Relaxed structures: Fe(110) on ZrO2(−111) (baddeleyite structure)

The metal film is strained to fit the substrate, and the learned potential PET-MAD placed it. DFT then relaxed the substrate's upper half and the film's two nearest planes, with the rest of the film rigid.

The substrate's slab alone (48 O and 24 Zr atoms), relaxed in r2SCAN+rVV10:
72
Lattice="-3.4999 6.5657 0 -10.0093 -6.5657 0 0 0 26.7442" pbc="T T F"
O -8.281 -4.994 5.5
O -5.027 1.572 5.5
O -8.807 2.448 5.938
O -2.052 2.448 5.938
O -6.785 -0.765 6.017
O -3.531 5.801 6.017
Zr -10.053 -5.068 6.373
O -9.896 -2.932 6.358
Zr -6.798 1.498 6.373
O -6.641 3.634 6.358
Zr -11.909 -2.158 6.643
Zr -5.154 -2.159 6.643
O -10.539 -0.566 6.698
O -3.784 -0.566 6.698
Zr -8.573 -1.451 6.913
Zr -10.41 1.501 6.938
Zr -3.656 1.501 6.938
Zr -5.319 5.115 6.913
O -7.114 -2.895 7.44
O -3.859 3.671 7.44
O -8.409 0.525 7.634
O -1.655 0.525 7.634
O -8.879 -5.116 7.989
O -5.624 1.45 7.989
O -11.662 -2.476 8.623
O -4.908 -2.476 8.623
O -8.859 -1.76 9.001
O -5.605 4.805 9.001
O -10.139 1.708 9.226
O -3.384 1.708 9.226
Zr -6.884 -2.649 9.546
Zr -3.63 3.917 9.546
O -6.667 -0.604 9.634
O -3.412 5.962 9.634
Zr -8.634 0.29 9.808
Zr -1.88 0.29 9.808
Zr -8.62 -5.611 9.969
Zr -5.365 0.954 9.969
O -10.59 -4.694 10.137
O -7.335 1.872 10.137
Zr -10.387 -2.643 10.245
Zr -7.132 3.922 10.245
O -10.591 -0.462 10.552
O -3.837 -0.462 10.552
O -8.396 -3.553 10.78
O -5.141 3.013 10.78
O -5.597 -2.826 11.163
O -2.342 3.739 11.163
O -8.368 -0.193 11.793
O -1.614 -0.193 11.793
O -12.335 0.722 12.14
O -5.58 0.722 12.14
O -10.141 -2.414 12.352
O -6.887 4.152 12.352
Zr -8.675 -3.862 12.861
Zr -10.333 -0.248 12.851
Zr -3.579 -0.248 12.851
Zr -5.42 2.703 12.861
Zr -5.343 -3.151 13.143
O -10.211 1.82 13.087
O -3.456 1.82 13.087
Zr -2.088 3.414 13.143
O -7.355 -2.38 13.422
Zr -7.192 -0.242 13.407
Zr -0.437 -0.242 13.407
O -4.1 4.186 13.422
O -10.461 -4.553 13.759
O -7.206 2.013 13.759
O -11.944 -1.191 13.851
O -5.189 -1.191 13.851
O -8.964 -0.316 14.286
O -2.21 -0.316 14.286

The strained film alone (60 Fe atoms), relaxed in r2SCAN+rVV10:
60
Lattice="-3.4999 6.5657 0 -10.0093 -6.5657 0 0 0 26.7442" pbc="T T F"
Fe -9.027 -3.702 16.597
Fe -6.559 -3.264 16.597
Fe -10.194 -1.513 16.597
Fe -7.725 -1.076 16.597
Fe -5.257 -0.638 16.597
Fe -2.788 -0.2 16.597
Fe -0.32 0.238 16.597
Fe -11.36 0.675 16.597
Fe -8.892 1.113 16.597
Fe -6.423 1.551 16.597
Fe -3.955 1.988 16.597
Fe -1.486 2.426 16.597
Fe -7.59 3.739 16.597
Fe -5.121 4.177 16.597
Fe -2.653 4.615 16.597
Fe -9.67 -5.019 18.546
Fe -7.202 -4.582 18.546
Fe -10.837 -2.831 18.546
Fe -8.369 -2.393 18.546
Fe -5.9 -1.955 18.546
Fe -3.432 -1.518 18.546
Fe -12.004 -0.642 18.546
Fe -9.535 -0.204 18.546
Fe -7.067 0.233 18.546
Fe -4.598 0.671 18.546
Fe -2.13 1.109 18.546
Fe -8.233 2.422 18.546
Fe -5.765 2.86 18.546
Fe -3.296 3.297 18.546
Fe -4.463 5.486 18.546
Fe -8.998 -3.717 20.545
Fe -6.53 -3.279 20.545
Fe -10.165 -1.529 20.545
Fe -7.696 -1.091 20.545
Fe -5.228 -0.653 20.545
Fe -2.759 -0.215 20.545
Fe -0.291 0.222 20.545
Fe -11.332 0.66 20.545
Fe -8.863 1.098 20.545
Fe -6.394 1.535 20.545
Fe -3.926 1.973 20.545
Fe -1.457 2.411 20.545
Fe -7.561 3.724 20.545
Fe -5.093 4.162 20.545
Fe -2.624 4.599 20.545
Fe -9.649 -5.03 22.564
Fe -7.181 -4.593 22.564
Fe -10.816 -2.842 22.564
Fe -8.347 -2.404 22.564
Fe -5.879 -1.966 22.564
Fe -3.41 -1.529 22.564
Fe -11.982 -0.653 22.564
Fe -9.514 -0.215 22.564
Fe -7.045 0.222 22.564
Fe -4.577 0.66 22.564
Fe -2.108 1.098 22.564
Fe -8.212 2.411 22.564
Fe -5.744 2.849 22.564
Fe -3.275 3.286 22.564
Fe -4.442 5.475 22.564
